Relaxed point defects in Sr5Bi3N (I4/mcm)

Each is one defect in a periodic cell, named by the atoms that it adds and removes. Nearby atoms may have rearranged, and its site needn't be the most stable one. Unless it was free, the lattice is the bulk crystal's, which may come from another functional.

One Bi vacancy (Bi17N6Sr30, charge +2, atomic moments summing to 0.2 μB), loosely relaxed in r2SCAN+rVV10:
53
Lattice="4.2926 4.2926 8.1658 -8.5851 8.5851 0 -12.8777 -4.2926 8.1658" pbc="T T T"
Sr -1.437 2.949 2.491
Sr -7.129 5.664 2.519
Sr -11.418 7.264 2.567
Sr -5.424 1.318 2.667
N -4.573 8.532 4.04
N -3.995 0.033 4.094
Bi -8.505 0.078 4.09
N -0.028 4.018 4.06
Bi -4.28 4.294 4.079
N -8.524 4.59 4.107
Sr -11.603 1.335 5.516
Sr -7.234 3.16 5.539
Sr -1.308 5.439 5.495
Sr -14.001 7.295 5.501
Sr 1.322 2.841 5.575
Sr -5.65 7.141 5.633
Sr -2.935 1.448 5.664
Sr -9.973 5.64 5.659
Sr -8.556 0.029 7.865
Bi -11.79 -1.111 8.122
Bi -18.263 3.223 8.106
Bi 1.132 5.348 8.12
Bi -16.057 5.403 8.15
Bi -13.986 1.096 8.158
Bi -5.378 1.123 8.168
Bi -9.681 3.196 8.164
Bi -1.05 3.171 8.21
Bi -7.493 5.395 8.219
Bi -11.765 7.505 8.181
Bi -3.179 7.482 8.155
Bi -5.376 9.674 8.156
Sr -12.886 4.272 8.448
Sr -4.273 4.319 8.484
Sr -8.573 8.556 8.642
Sr -18.509 5.691 10.661
Sr -11.579 1.138 10.813
Sr -16.017 2.946 10.786
Sr -7.31 2.95 10.799
Sr -9.917 5.561 10.798
Sr -14.203 7.321 10.803
Sr -11.583 9.918 10.8
Sr -5.481 7.412 10.87
Bi -12.949 4.218 12.23
N -8.595 4.287 12.243
N -12.861 8.605 12.243
Bi -8.549 8.602 12.173
Bi -8.592 -0.023 12.308
Sr -15.986 5.494 13.61
Sr -5.552 1.346 13.684
Sr -9.911 3.004 13.681
Sr -11.527 7.31 13.681
Sr -8.552 -0.005 15.835
Sr -12.894 4.287 16.018

One Sr vacancy (Bi18N6Sr29), relaxed in r2SCAN+rVV10:
53
Lattice="4.2926 4.2926 8.1658 -8.5851 8.5851 0 -12.8777 -4.2926 8.1658" pbc="T T T"
Sr -4.285 4.293 0.14
Sr -5.49 1.334 2.629
Sr -11.426 7.33 2.638
Sr -1.192 2.839 2.665
Sr -7.325 5.754 2.666
N -4.201 0.025 4.106
Bi -4.243 4.319 4.058
N -8.583 4.35 4.105
N -4.367 8.637 4.082
Bi -12.899 4.285 4.15
Bi -8.554 8.609 4.456
Sr -5.561 -1.283 5.528
Sr -11.579 1.237 5.526
Sr -7.266 3.006 5.531
Sr -1.22 5.587 5.537
Sr -2.98 1.358 5.633
Sr 1.491 3.05 5.605
Sr -9.892 5.604 5.619
Sr -5.525 7.288 5.637
Bi -11.866 -1.276 8.102
Bi -13.954 1.028 8.121
Bi -5.389 1.112 8.14
Bi -18.408 3.198 8.141
Bi -9.688 3.196 8.13
Sr -12.921 4.258 8.101
Bi -16.157 5.327 8.099
Sr -8.547 8.624 8.057
Bi -1.003 3.262 8.212
Bi -7.466 5.382 8.181
Bi 1.245 5.393 8.179
Bi -11.775 7.475 8.176
Bi -3.199 7.542 8.188
Bi -5.296 9.842 8.216
Sr -8.617 -0.041 8.258
Sr -4.235 4.32 8.291
Sr -11.625 1.287 10.681
Sr -7.284 2.977 10.71
Sr -18.644 5.536 10.733
Sr -14.186 7.227 10.68
Sr -15.936 3.03 10.781
Sr -9.89 5.581 10.775
Sr -5.587 7.344 10.804
Sr -11.6 9.846 10.805
Bi -8.602 -0.026 11.873
N -8.588 4.238 12.221
Bi -12.912 4.262 12.167
Bi -4.268 4.29 12.166
N -12.962 8.539 12.227
N -12.779 -0.042 12.257
Sr -5.731 1.249 13.686
Sr -9.872 2.844 13.655
Sr -15.934 5.735 13.672
Sr -11.684 7.208 13.702

One Sr vacancy (Bi18N6Sr29, charge +2), relaxed in r2SCAN+rVV10:
53
Lattice="4.2926 4.2926 8.1658 -8.5851 8.5851 0 -12.8777 -4.2926 8.1658" pbc="T T T"
Sr -4.271 4.34 0.07
Sr -8.542 8.606 0.146
Sr -5.53 1.415 2.542
Sr -7.274 5.593 2.528
Sr -11.489 7.352 2.543
Sr -1.211 3.082 2.913
Bi -4.295 4.377 3.872
Bi -8.503 8.588 3.868
N -4.249 0.055 3.961
N -8.559 4.316 4.05
N -4.29 8.607 4.108
Sr -5.566 -1.287 5.44
N -0.931 3.352 5.405
Sr -2.929 1.367 5.485
Sr -7.275 2.958 5.516
Sr -9.906 5.616 5.505
Sr -5.632 7.246 5.501
Sr -11.522 1.366 5.562
Sr 1.526 2.794 5.581
Sr -1.494 5.803 5.598
Bi -0.996 3.271 7.664
Bi -11.854 -1.084 8.141
Bi -5.415 1.067 8.087
Bi -18.208 3.263 8.097
Bi -9.611 3.272 8.126
Bi -7.437 5.432 8.067
Bi 1.15 5.439 8.053
Bi -15.987 5.455 8.096
Bi -11.815 7.432 8.073
Bi -3.207 7.485 8.12
Bi -5.407 9.674 8.133
Bi -13.947 1.043 8.173
Sr -8.609 8.543 8.347
Sr -4.315 4.272 8.356
Sr -8.698 0.081 8.59
Sr -12.785 4.17 8.671
Sr -15.909 3.055 10.733
Sr -18.396 5.576 10.712
Sr -5.576 7.29 10.735
Sr -11.628 9.841 10.711
Sr -7.268 3.038 10.758
Sr -9.816 5.621 10.759
Sr -14.179 7.27 10.777
Bi -4.238 4.298 12.012
Bi -8.577 8.65 11.99
Bi -8.577 -0.032 12.169
Bi -12.904 4.285 12.231
N -8.528 4.342 12.271
N -12.862 8.583 12.255
Sr -9.984 2.872 13.44
Sr -5.563 1.367 13.703
Sr -15.844 5.636 13.727
Sr -11.5 7.307 13.698

One Sr vacancy (Bi18N6Sr29, charge -2), relaxed in r2SCAN+rVV10:
53
Lattice="4.2926 4.2926 8.1658 -8.5851 8.5851 0 -12.8777 -4.2926 8.1658" pbc="T T T"
Sr -1.283 3.018 2.456
Sr -5.519 1.387 2.594
Sr -7.288 5.555 2.592
Sr -11.53 7.363 2.587
Bi -8.568 8.495 3.967
N -4.207 0.098 4.083
N -8.604 4.25 4.079
Bi -4.378 4.32 4.079
N -4.362 8.54 4.069
N -0.511 3.757 4.443
Sr -2.789 1.484 5.435
Sr -5.535 -1.234 5.511
Sr -11.531 1.348 5.546
Sr -7.293 2.935 5.533
Sr 1.261 2.857 5.519
Sr -1.402 5.509 5.536
Sr -9.921 5.587 5.507
Sr -5.678 7.228 5.525
Bi -11.801 -1.108 8.03
Bi -14.005 1.079 8.047
Bi -18.195 3.244 8.128
Bi -7.468 5.418 8.118
Bi 1.108 5.398 8.083
Bi -3.198 7.465 8.1
Bi -5.403 9.683 8.148
Bi -5.444 1.053 8.169
Bi -9.641 3.245 8.171
Bi -1.087 3.202 8.227
Sr -4.293 4.268 8.248
Bi -15.981 5.468 8.212
Bi -11.821 7.413 8.153
Sr -8.611 8.587 8.327
Sr -8.752 0.063 8.817
Sr -12.817 4.113 8.836
Sr -2.962 1.35 10.725
Sr -5.587 7.27 10.737
Sr -15.96 2.909 10.802
Sr -7.205 3.06 10.773
Sr -18.537 5.524 10.766
Sr -9.824 5.665 10.783
Sr -14.112 7.35 10.911
Bi -8.546 8.644 12.045
Bi -4.238 4.327 12.053
N -8.514 4.356 12.207
Bi -8.511 -0.04 12.317
Bi -12.919 4.354 12.317
N -12.764 8.698 12.295
Sr -9.93 2.922 13.448
Sr -5.479 1.443 13.741
Sr -15.935 5.553 13.674
Sr -11.422 7.412 13.737
Sr -12.879 4.307 15.997
Sr -8.562 -0.003 16.13

One Sr vacancy (Bi18N6Sr29, charge -1, atomic moments summing to 0.7 μB), relaxed in r2SCAN+rVV10:
53
Lattice="4.2926 4.2926 8.1658 -8.5851 8.5851 0 -12.8777 -4.2926 8.1658" pbc="T T T"
Sr -1.426 2.896 2.343
Sr -7.245 5.609 2.54
Sr -5.505 1.41 2.612
Sr -11.5 7.366 2.593
Bi -8.548 8.587 3.93
Bi -4.35 4.366 4.029
N -4.139 0.145 4.058
N -8.55 4.368 4.086
N -4.397 8.576 4.058
N -0.802 3.175 4.598
Sr -1.368 5.299 5.44
Sr -5.477 -1.17 5.507
Sr -2.724 1.538 5.485
Sr -7.257 3.011 5.541
Sr -9.907 5.653 5.535
Sr -5.668 7.24 5.527
Sr -11.534 1.365 5.57
Sr 1.32 2.75 5.587
Bi 1.084 5.371 7.989
Bi -11.813 -1.103 8.064
Bi -14.026 1.073 8.087
Bi -18.189 3.252 8.11
Bi -7.444 5.452 8.131
Bi -3.197 7.469 8.108
Bi -5.427 1.088 8.174
Bi -9.618 3.287 8.164
Bi -15.984 5.479 8.176
Bi -11.809 7.439 8.167
Bi -5.394 9.672 8.159
Bi -1.091 3.208 8.303
Sr -4.286 4.288 8.34
Sr -8.609 8.587 8.458
Sr -8.737 0.096 8.742
Sr -12.812 4.12 8.785
Sr -18.521 5.574 10.718
Sr -2.982 1.352 10.764
Sr -15.972 2.96 10.782
Sr -7.209 3.069 10.781
Sr -9.837 5.66 10.792
Sr -5.552 7.33 10.793
Sr -14.131 7.337 10.89
Bi -4.223 4.362 12.099
Bi -8.541 8.662 12.083
N -8.505 4.378 12.22
Bi -8.574 -0.043 12.305
Bi -12.946 4.269 12.305
N -12.797 8.676 12.295
Sr -9.912 2.945 13.444
Sr -5.492 1.443 13.736
Sr -15.937 5.554 13.659
Sr -11.437 7.402 13.728
Sr -12.906 4.305 15.903
Sr -8.532 -0.006 16.037

One Sr vacancy (Bi18N6Sr29, charge +1, atomic moments summing to 0.7 μB), relaxed in r2SCAN+rVV10:
53
Lattice="4.2926 4.2926 8.1658 -8.5851 8.5851 0 -12.8777 -4.2926 8.1658" pbc="T T T"
Sr -8.542 8.595 0.118
Sr -5.523 1.421 2.538
Sr -7.287 5.582 2.543
Sr -11.479 7.358 2.538
Sr -1.195 3.101 2.924
Bi -4.297 4.374 3.868
Bi -8.511 8.574 3.863
N -4.244 0.057 3.956
N -8.567 4.294 4.057
N -4.293 8.597 4.106
Sr -5.572 -1.285 5.422
N -0.897 3.392 5.398
Sr -2.922 1.369 5.471
Sr -7.267 2.951 5.505
Sr -9.908 5.608 5.494
Sr -5.639 7.24 5.493
Sr -11.513 1.368 5.559
Sr 1.516 2.77 5.584
Sr -1.495 5.802 5.593
Bi -0.991 3.273 7.656
Bi -11.836 -1.083 8.125
Bi -5.434 1.056 8.087
Bi -18.202 3.269 8.096
Bi -9.617 3.265 8.125
Bi -7.441 5.423 8.071
Bi -15.982 5.469 8.107
Bi 1.155 5.451 8.065
Bi -11.825 7.419 8.073
Bi -3.216 7.482 8.121
Bi -5.411 9.666 8.136
Sr -17.157 0.054 8.215
Bi -13.951 1.049 8.158
Sr -4.313 4.265 8.337
Sr -8.615 8.543 8.341
Sr -8.709 0.085 8.66
Sr -12.788 4.161 8.71
Sr -15.918 3.045 10.736
Sr -18.411 5.558 10.721
Sr -5.581 7.288 10.735
Sr -11.63 9.838 10.701
Sr -7.262 3.05 10.757
Sr -9.818 5.617 10.765
Sr -14.174 7.275 10.8
Bi -4.233 4.296 11.986
Bi -8.58 8.649 11.979
Bi -8.58 -0.026 12.201
Bi -12.903 4.296 12.244
N -8.521 4.347 12.267
N -12.855 8.603 12.255
Sr -9.98 2.884 13.447
Sr -5.548 1.381 13.706
Sr -15.853 5.625 13.722
Sr -11.497 7.326 13.699

One interstitial Sr atom (Bi18N6Sr31, charge +2), relaxed in r2SCAN+rVV10:
55
Lattice="4.2926 4.2926 8.1658 -8.5851 8.5851 0 -12.8777 -4.2926 8.1658" pbc="T T T"
Sr -8.548 8.569 0.037
Sr -5.555 1.387 2.598
Sr -1.296 2.95 2.646
Sr -7.2 5.594 2.609
Sr -11.521 7.372 2.599
N -4.241 0.089 4.072
N -8.498 4.279 4.082
Bi -8.549 8.579 4.075
N -4.325 8.592 4.144
N 0.013 4.175 4.161
Bi -4.273 4.278 4.166
Sr -5.642 -1.155 5.432
Sr -11.362 1.146 5.52
Sr -9.711 5.695 5.468
Sr -2.932 1.316 5.586
Sr -7.23 2.971 5.554
Sr -1.292 5.49 5.624
Sr -5.627 7.283 5.617
Sr 1.305 2.873 5.651
Sr -12.858 4.275 6.679
Sr -8.558 -0.008 8.111
Bi -11.755 -1.067 8.243
Sr -17.107 0.02 8.172
Bi -5.361 1.054 8.163
Bi -13.83 1.299 8.223
Bi -9.868 3.235 8.201
Bi -1.089 3.193 8.228
Bi -18.178 3.267 8.217
Sr -4.278 4.291 8.161
Bi -15.84 5.331 8.208
Bi -7.525 5.291 8.19
Bi 1.13 5.374 8.183
Bi -11.875 7.267 8.184
Bi -3.159 7.473 8.183
Sr -8.598 8.545 8.236
Bi -5.373 9.666 8.228
Sr -12.852 4.284 9.732
Sr -3.054 1.297 10.739
Sr -7.241 2.891 10.783
Sr -18.476 5.612 10.839
Sr -5.495 7.273 10.767
Sr -15.992 2.871 10.939
Sr -9.691 5.586 10.889
Sr -14.381 7.429 10.87
Sr -11.456 1.127 10.969
Bi -8.56 8.624 11.768
Bi -4.247 4.28 12.219
N -8.469 4.201 12.299
N -12.961 8.651 12.255
Bi -8.582 -0.009 12.415
Bi -12.855 4.228 12.811
Sr -11.736 7.269 13.668
Sr -5.591 1.366 13.791
Sr -9.784 2.984 13.835
Sr -15.907 5.574 13.808

One interstitial Sr atom (Bi18N6Sr31), relaxed in r2SCAN+rVV10:
55
Lattice="4.2926 4.2926 8.1658 -8.5851 8.5851 0 -12.8777 -4.2926 8.1658" pbc="T T T"
Sr -8.511 8.571 0.076
Sr -5.569 1.376 2.641
Sr -1.298 2.98 2.624
Sr -7.199 5.571 2.636
Sr -11.53 7.345 2.631
Bi -8.546 -0.011 4.083
N -4.251 0.065 4.094
N 0.021 4.199 4.141
N -8.509 4.267 4.106
Bi -8.551 8.585 4.064
N -4.325 8.592 4.136
Bi -4.272 4.27 4.204
Sr -5.654 -1.161 5.499
Sr -9.698 5.696 5.525
Sr -11.39 1.118 5.57
Sr -2.942 1.283 5.619
Sr 1.33 2.893 5.609
Sr -7.27 2.964 5.626
Sr -1.274 5.505 5.609
Sr -5.629 7.294 5.628
Sr -12.846 4.258 6.716
Sr -4.3 4.298 8.092
Bi -11.7 -1.153 8.237
Sr -8.565 -0.006 8.156
Bi -5.429 1.132 8.164
Bi -13.978 1.453 8.215
Bi -18.185 3.235 8.212
Bi -9.972 3.174 8.201
Bi -1.08 3.199 8.22
Bi -15.81 5.377 8.198
Bi -7.462 5.361 8.19
Bi 1.136 5.363 8.195
Bi -11.767 7.1 8.19
Bi -3.15 7.483 8.184
Bi -5.356 9.685 8.232
Sr -8.587 8.547 8.272
Sr -12.867 4.274 9.685
Sr -3.058 1.306 10.728
Sr -7.24 2.914 10.747
Sr -18.453 5.613 10.799
Sr -9.701 5.587 10.84
Sr -5.511 7.256 10.783
Sr -14.333 7.445 10.823
Sr -11.446 1.123 10.896
Sr -16.001 2.863 10.906
Bi -8.571 8.616 11.787
N -8.482 4.211 12.287
N -12.942 8.653 12.257
Bi -8.571 -0.005 12.363
Bi -12.855 4.239 12.778
Sr -11.702 7.271 13.678
Sr -5.595 1.365 13.799
Sr -9.776 2.985 13.83
Sr -15.898 5.595 13.779
Sr -12.816 4.303 16.288

One interstitial Sr atom (Bi18N6Sr31, charge +1, atomic moments summing to 0.5 μB), loosely relaxed in r2SCAN+rVV10:
55
Lattice="4.2926 4.2926 8.1658 -8.5851 8.5851 0 -12.8777 -4.2926 8.1658" pbc="T T T"
Sr -8.525 8.578 0.062
Sr -5.568 1.381 2.615
Sr -1.291 2.979 2.624
Sr -7.196 5.579 2.612
Sr -11.533 7.358 2.605
Bi -8.535 -0.01 4.066
N -4.248 0.079 4.077
N -8.497 4.27 4.089
Bi -8.554 8.583 4.059
N -4.33 8.598 4.14
N 0.018 4.185 4.157
Bi -4.27 4.277 4.187
Sr -5.647 -1.145 5.471
Sr -11.375 1.123 5.547
Sr -9.702 5.687 5.494
Sr -2.947 1.293 5.61
Sr 1.322 2.883 5.634
Sr -7.245 2.968 5.59
Sr -1.284 5.497 5.622
Sr -5.629 7.287 5.617
Sr -12.849 4.273 6.706
Sr -8.559 -0.008 8.131
Sr -4.304 4.282 8.123
Bi -11.731 -1.097 8.243
Sr -17.11 0.025 8.151
Bi -5.389 1.084 8.162
Bi -13.9 1.378 8.219
Bi -9.889 3.202 8.198
Bi -1.082 3.197 8.22
Bi -18.186 3.25 8.217
Bi -7.515 5.314 8.191
Bi -15.821 5.358 8.202
Bi 1.127 5.369 8.187
Bi -11.803 7.18 8.188
Bi -3.16 7.471 8.179
Bi -5.374 9.674 8.231
Sr -8.597 8.537 8.26
Sr -12.857 4.288 9.701
Sr -3.066 1.291 10.73
Sr -7.236 2.896 10.77
Sr -18.455 5.621 10.809
Sr -5.499 7.263 10.772
Sr -14.359 7.452 10.846
Sr -11.446 1.111 10.933
Sr -16.006 2.876 10.913
Sr -9.698 5.589 10.864
Bi -8.562 8.623 11.777
N -8.476 4.206 12.289
N -12.951 8.65 12.268
Bi -8.582 -0.012 12.394
Bi -12.854 4.233 12.796
Sr -11.718 7.272 13.691
Sr -5.6 1.362 13.803
Sr -9.769 2.987 13.841
Sr -15.913 5.587 13.803

One interstitial Bi atom (Bi19N6Sr30, charge -1), loosely relaxed in r2SCAN+rVV10:
55
Lattice="4.2926 4.2926 8.1658 -8.5851 8.5851 0 -12.8777 -4.2926 8.1658" pbc="T T T"
Sr -4.341 4.296 0.172
Sr -1.349 2.919 2.537
Sr -5.649 1.282 2.587
Sr -7.402 5.449 2.595
Sr -11.382 7.443 2.769
Bi -8.064 8.717 2.804
Bi -4.377 4.341 3.979
N -4.327 0.093 4.099
N -8.658 4.113 4.099
N -0.085 4.16 4.1
Sr -5.714 7.388 5.391
Bi -9.156 8.247 5.436
Sr -11.623 1.298 5.546
Sr 1.12 2.687 5.5
Sr -7.239 2.931 5.544
Sr -1.339 5.518 5.547
Sr -14.09 7.211 5.506
Sr -3.236 1.489 5.651
Sr -10.051 5.184 5.667
Sr -8.599 -0.074 7.803
Bi -11.805 -1.102 8.147
Bi -15.912 5.386 8.07
Bi -3.222 7.383 8.109
Bi -5.402 9.578 8.149
Bi -14.014 1.11 8.161
Bi -1.109 3.178 8.204
Bi -18.184 3.267 8.201
Bi -7.532 5.234 8.2
Bi 1.037 5.382 8.16
Bi -11.863 7.451 8.196
Bi -5.485 1.064 8.252
Bi -9.693 3.017 8.278
Sr -4.335 4.245 8.316
Sr -12.847 4.225 8.503
Sr -8.572 8.563 8.586
Sr -18.091 5.792 10.681
Sr -15.867 2.962 10.803
Sr -9.908 5.524 10.78
Sr -5.616 7.119 10.759
Sr -14.239 7.234 10.833
Sr -11.632 9.83 10.797
Sr -11.565 1.134 10.856
Sr -7.335 2.878 10.879
Bi -8.611 8.542 12.129
Bi -12.868 4.21 12.197
Bi -4.304 4.205 12.289
N -8.631 4.267 12.28
N -17.059 4.375 12.252
N -12.892 8.512 12.275
Bi -8.591 -0.005 12.442
Sr -11.536 7.215 13.705
Sr -5.57 1.236 13.753
Sr -9.961 3.002 13.762
Sr -15.76 5.534 13.804
Sr -8.654 -0.067 15.962

One interstitial Bi atom (Bi19N6Sr30, charge +1), relaxed in r2SCAN+rVV10:
55
Lattice="4.2926 4.2926 8.1658 -8.5851 8.5851 0 -12.8777 -4.2926 8.1658" pbc="T T T"
Sr -4.302 4.275 0.171
Sr -8.566 8.518 0.298
Sr -5.664 1.31 2.563
Sr -1.339 2.9 2.613
Sr -7.204 5.574 2.56
Sr -11.67 7.231 2.719
Bi -4.249 4.286 3.917
Bi -8.57 8.554 4.014
N -4.422 0.042 4.091
N -0.011 4.122 4.132
N -8.422 4.279 4.078
Bi -12.734 4.424 4.454
Sr -11.804 1.24 5.482
Sr -3.102 1.385 5.503
Sr -7.114 2.935 5.495
Sr -9.715 5.58 5.519
Sr -5.49 7.178 5.485
Sr -5.66 -1.251 5.618
Sr 1.397 2.947 5.577
Sr -1.351 5.385 5.616
Sr -8.566 8.641 7.461
Sr -12.668 4.335 7.936
Bi -11.825 -1.2 7.991
Bi -9.447 3.205 8.022
Sr -8.592 -0.057 8.107
Bi -7.353 5.488 8.103
Bi -3.251 7.461 8.147
Bi -11.746 7.627 8.113
Bi -13.925 1.105 8.217
Bi -5.44 1.124 8.226
Bi -1.09 3.102 8.223
Bi -18.188 3.23 8.188
Bi 1.1 5.281 8.234
Bi -15.94 5.358 8.202
Bi -5.469 9.642 8.251
Sr -4.291 4.261 8.465
Sr -9.489 6.523 10.479
Sr -11.517 0.853 10.707
Sr -7.554 3.042 10.793
Sr -18.421 5.584 10.761
Sr -14.02 7.091 10.831
Sr -11.533 9.906 10.83
Sr -15.753 3.043 10.876
Sr -5.527 7.321 10.855
Bi -11.114 4.015 11.024
N -9.141 4.574 12.068
Bi -8.532 0.018 12.191
Bi -4.467 4.253 12.236
N -12.713 8.45 12.239
N -17.146 4.337 12.266
Bi -13.249 4.231 13.102
Sr -5.514 1.148 13.659
Sr -11.467 7.117 13.746
Sr -10.089 2.811 13.842
Sr -16.049 5.719 13.839

One interstitial Bi atom (Bi19N6Sr30, charge +3), relaxed in r2SCAN+rVV10:
55
Lattice="4.2926 4.2926 8.1658 -8.5851 8.5851 0 -12.8777 -4.2926 8.1658" pbc="T T T"
Sr -4.238 4.313 0.287
Sr -8.564 8.577 0.325
Sr -5.568 1.35 2.568
Sr -1.258 3.006 2.629
Sr -7.214 5.581 2.598
Sr -11.584 7.343 2.628
Bi -4.265 4.292 4.001
Bi -8.544 8.596 4.022
N -4.29 0.084 4.088
N -8.478 4.273 4.094
N 0.013 4.272 4.148
Sr -5.686 -1.153 5.46
Sr -11.403 1.132 5.491
Sr -2.948 1.368 5.528
Sr -7.168 2.95 5.517
Sr -9.701 5.692 5.459
Sr 1.338 2.94 5.596
Sr -1.372 5.464 5.637
Sr -5.577 7.267 5.574
Sr -12.829 4.299 6.841
Bi -5.347 1.045 8.149
Bi 1.122 5.386 8.149
Bi -3.15 7.488 8.133
Bi -11.753 -1.085 8.188
Bi -13.832 1.241 8.174
Bi -9.817 3.242 8.18
Bi -1.081 3.176 8.189
Bi -18.196 3.256 8.168
Bi -15.89 5.309 8.193
Bi -7.52 5.295 8.166
Bi -11.848 7.325 8.172
Bi -5.369 9.679 8.196
Sr -8.564 -0.019 8.327
Sr -8.558 8.555 8.273
Sr -4.278 4.282 8.379
Bi -12.836 4.299 9.878
Sr -7.284 2.914 10.751
Sr -18.43 5.591 10.814
Sr -14.304 7.33 10.829
Sr -5.505 7.302 10.774
Sr -11.621 9.836 10.756
Sr -11.488 1.214 10.887
Sr -15.905 2.935 10.893
Sr -9.762 5.584 10.874
Bi -8.561 8.592 11.862
Bi -4.276 4.264 12.13
Bi -8.579 -0.023 12.177
N -8.543 4.177 12.296
N -17.133 4.323 12.305
N -12.939 8.573 12.271
Bi -12.859 4.22 12.757
Sr -5.656 1.336 13.704
Sr -11.657 7.282 13.704
Sr -9.765 2.838 13.808
Sr -15.942 5.679 13.817

One interstitial Bi atom (Bi19N6Sr30, atomic moments summing to 0.6 μB), loosely relaxed in r2SCAN+rVV10:
55
Lattice="4.2926 4.2926 8.1658 -8.5851 8.5851 0 -12.8777 -4.2926 8.1658" pbc="T T T"
Sr -4.339 4.277 0.131
Sr -1.425 3.001 2.533
Sr -5.616 1.283 2.605
Sr -7.414 5.477 2.613
Sr -11.38 7.402 2.746
Bi -8.118 8.822 2.821
Bi -4.378 4.336 3.989
N -4.263 0.09 4.1
N -8.669 4.133 4.099
N -0.098 4.151 4.104
Bi -9.063 8.143 5.422
Sr -11.628 1.295 5.54
Sr 1.145 2.699 5.495
Sr -7.238 2.945 5.536
Sr -14.068 7.22 5.498
Sr -5.618 7.348 5.48
Sr -1.338 5.523 5.556
Sr -3.179 1.478 5.663
Sr -10.119 5.136 5.656
Sr -8.595 -0.069 7.793
Bi -11.804 -1.116 8.149
Bi -15.957 5.361 8.075
Bi -3.215 7.386 8.125
Bi -13.999 1.097 8.156
Bi -5.477 1.059 8.238
Bi -18.216 3.237 8.193
Bi -1.117 3.177 8.211
Bi -7.553 5.275 8.175
Bi 1.043 5.352 8.157
Bi -11.839 7.465 8.184
Bi -5.391 9.596 8.164
Bi -9.69 3.031 8.279
Sr -4.338 4.244 8.364
Sr -12.858 4.229 8.513
Sr -8.57 8.588 8.627
Sr -18.085 5.819 10.693
Sr -15.879 2.949 10.803
Sr -9.915 5.53 10.786
Sr -5.609 7.131 10.755
Sr -14.237 7.242 10.816
Sr -11.637 9.825 10.807
Sr -11.571 1.133 10.865
Sr -7.34 2.882 10.863
Bi -8.632 8.535 12.133
Bi -12.881 4.208 12.194
N -17.088 4.358 12.249
Bi -4.298 4.213 12.275
N -8.63 4.265 12.272
N -12.901 8.505 12.276
Bi -8.591 0.003 12.427
Sr -5.576 1.241 13.74
Sr -9.961 2.998 13.747
Sr -11.54 7.206 13.698
Sr -15.773 5.526 13.79
Sr -8.659 -0.07 15.923

One interstitial Bi atom (Bi19N6Sr30, charge +2, atomic moments summing to 0.7 μB), relaxed in r2SCAN+rVV10:
55
Lattice="4.2926 4.2926 8.1658 -8.5851 8.5851 0 -12.8777 -4.2926 8.1658" pbc="T T T"
Sr -4.283 4.245 0.263
Sr -8.563 8.517 0.312
Sr -5.658 1.29 2.568
Sr -1.32 2.92 2.619
Sr -7.204 5.566 2.572
Sr -11.667 7.222 2.707
Bi -4.254 4.273 3.922
Bi -8.554 8.567 3.997
N -4.421 0.019 4.091
N 0 4.183 4.121
N -8.434 4.278 4.092
Bi -12.731 4.422 4.453
Sr -11.795 1.252 5.499
Sr -3.103 1.374 5.491
Sr -7.119 2.942 5.51
Sr -9.722 5.586 5.523
Sr -5.469 7.179 5.476
Sr -5.659 -1.261 5.62
Sr 1.412 2.985 5.56
Sr -1.398 5.33 5.649
Sr -8.543 8.649 7.432
Sr -12.712 4.339 7.889
Bi -11.811 -1.184 8.01
Sr -8.587 -0.071 8.083
Bi -9.512 3.193 8.058
Bi -7.367 5.445 8.095
Bi -3.233 7.461 8.142
Bi -11.725 7.609 8.11
Bi -13.927 1.111 8.21
Bi -5.424 1.11 8.221
Bi -1.089 3.082 8.227
Bi -18.185 3.179 8.172
Bi -15.964 5.325 8.181
Bi 1.098 5.269 8.233
Bi -5.455 9.641 8.241
Sr -4.289 4.251 8.476
Sr -9.407 6.563 10.444
Sr -11.519 0.946 10.703
Sr -18.406 5.584 10.748
Sr -7.557 3.044 10.793
Sr -14.063 7.138 10.78
Sr -5.521 7.325 10.847
Sr -11.532 9.889 10.835
Sr -15.758 3.019 10.863
Bi -11.184 4.2 11.068
N -9.184 4.569 12.082
Bi -8.543 0.04 12.171
Bi -4.482 4.249 12.247
N -12.732 8.424 12.229
N -17.118 4.343 12.257
Bi -13.235 4.134 13.161
Sr -5.516 1.13 13.663
Sr -11.446 7.102 13.713
Sr -16.049 5.737 13.831
Sr -10.053 2.817 13.879
